Relaxed crystal structures

KCuSc2Se4 (Cmcm), relaxed in HSE06:
{"group": "Cmcm", "cell": {"a": 3.952, "b": 13.489, "c": 13.899}, "sites": [["K", "4c", 0, 0.1168, 0.25], ["Cu", "4c", 0, 0.837, 0.25], ["Sc", "8f", 0, 0.3674, 0.0661], ["Se", "4a", 0, 0, 0], ["Se", "4c", 0, 0.4372, 0.25], ["Se", "8f", 0, 0.2618, 0.6042]]}

Sr2Cu2ZrSe5 (C2/m), relaxed in HSE06:
{"group": "C2/m", "cell": {"a": 13.573, "b": 4.053, "c": 9.628, "beta": 116.58}, "sites": [["Sr", "4i", 0.1703, 0, 0.7045], ["Cu", "4i", 0.4438, 0, 0.7107], ["Zr", "2a", 0, 0, 0], ["Se", "2d", 0, 0.5, 0.5], ["Se", "4i", 0.1571, 0, 0.2972], ["Se", "4i", 0.3821, 0, 0.0531]]}

Cu2MgSnTe4 (I-42m), relaxed in HSE06:
{"group": "I-42m", "cell": {"a": 6.254, "c": 12.352}, "sites": [["Cu", "4d", 0, 0.5, 0.25], ["Mg", "2a", 0, 0, 0], ["Sn", "2b", 0, 0, 0.5], ["Te", "8i", 0.2518, 0.2518, 0.1379]]}

AgCuHgSnS4 (I-4), relaxed in HSE06:
{"group": "I-4", "cell": {"a": 5.721, "c": 11.312}, "sites": [["Ag", "2a", 0, 0, 0], ["Cu", "2b", 0, 0, 0.5], ["Hg", "2c", 0, 0.5, 0.25], ["Sn", "2d", 0, 0.5, 0.75], ["S", "8g", 0.2211, 0.2452, 0.6209]]}

CuCd2GaTe4 (I-42m), relaxed in HSE06:
{"group": "I-42m", "cell": {"a": 6.294, "c": 12.673}, "sites": [["Cu", "2a", 0, 0, 0], ["Cd", "4d", 0, 0.5, 0.25], ["Ga", "2b", 0, 0, 0.5], ["Te", "8i", 0.2489, 0.2489, 0.113]]}

CuCd2GaTe4 (I-4), relaxed in HSE06:
{"group": "I-4", "cell": {"a": 6.325, "c": 12.494}, "sites": [["Cd", "2a", 0, 0, 0], ["Ga", "2b", 0, 0, 0.5], ["Cd", "2c", 0, 0.5, 0.25], ["Cu", "2d", 0, 0.5, 0.75], ["Te", "8g", 0.2788, 0.2487, 0.1269]]}
